Relaxed crystal structures

Sr2MnO2(BO3) (Ima2), relaxed in r2SCAN+U:
{"group": "Ima2", "cell": {"a": 14.387, "b": 5.507, "c": 5.466}, "sites": [["Sr", "8c", 0.1287, 0.0117, 0], ["Mn", "4a", 0, 0, 0.4921], ["B", "4b", 0.25, 0.012, 0.5286], ["O", "4b", 0.25, 0.1853, 0.7093], ["O", "8c", 0.0085, 0.2476, 0.7424], ["O", "8c", 0.165, 0.5796, 0.9512]]}

Sr2MnInO5 (Ima2), relaxed in r2SCAN+U:
{"group": "Ima2", "cell": {"a": 15.675, "b": 5.906, "c": 5.808}, "sites": [["Sr", "8c", 0.1115, 0.0127, 0.005], ["In", "4a", 0, 0, 0.5075], ["Mn", "4b", 0.25, 0.5571, 0.9713], ["O", "4b", 0.25, 0.6528, 0.66], ["O", "8c", 0.0141, 0.7472, 0.7548], ["O", "8c", 0.1423, 0.0607, 0.5201]]}

TlSr2MnO5 (Ima2), relaxed in r2SCAN+U:
{"group": "Ima2", "cell": {"a": 17.551, "b": 5.34, "c": 5.338}, "sites": [["Sr", "8c", 0.1072, 0.0023, 0], ["Mn", "4a", 0, 0, 0.5009], ["Tl", "4b", 0.25, 0.526, 0.9717], ["O", "4b", 0.25, 0.54, 0.5353], ["O", "8c", 0.0012, 0.7496, 0.7506], ["O", "8c", 0.1306, 0.0098, 0.5066]]}

TlBa2MnO5 (Ima2), relaxed in r2SCAN+U:
{"group": "Ima2", "cell": {"a": 18.433, "b": 5.516, "c": 5.51}, "sites": [["Ba", "8c", 0.1102, 0.0018, 0], ["Mn", "4a", 0, 0, 0.5004], ["Tl", "4b", 0.25, 0.5358, 0.9718], ["O", "4b", 0.25, 0.5627, 0.5616], ["O", "8c", 0.0009, 0.7492, 0.7496], ["O", "8c", 0.1356, 0.0108, 0.5078]]}

TlCa2MnO5 (Ima2), relaxed in r2SCAN+U:
{"group": "Ima2", "cell": {"a": 17.28, "b": 5.136, "c": 5.146}, "sites": [["Tl", "4a", 0, 0, 0], ["Ca", "8c", 0.1415, 0.0002, 0.4892], ["Mn", "4b", 0.25, 0.5, 0.4882], ["O", "4a", 0, 0, 0.4788], ["O", "4b", 0.25, 0.1972, 0.2907], ["O", "4b", 0.25, 0.6975, 0.1857], ["O", "8c", 0.1215, 0.0001, 0.9852]]}
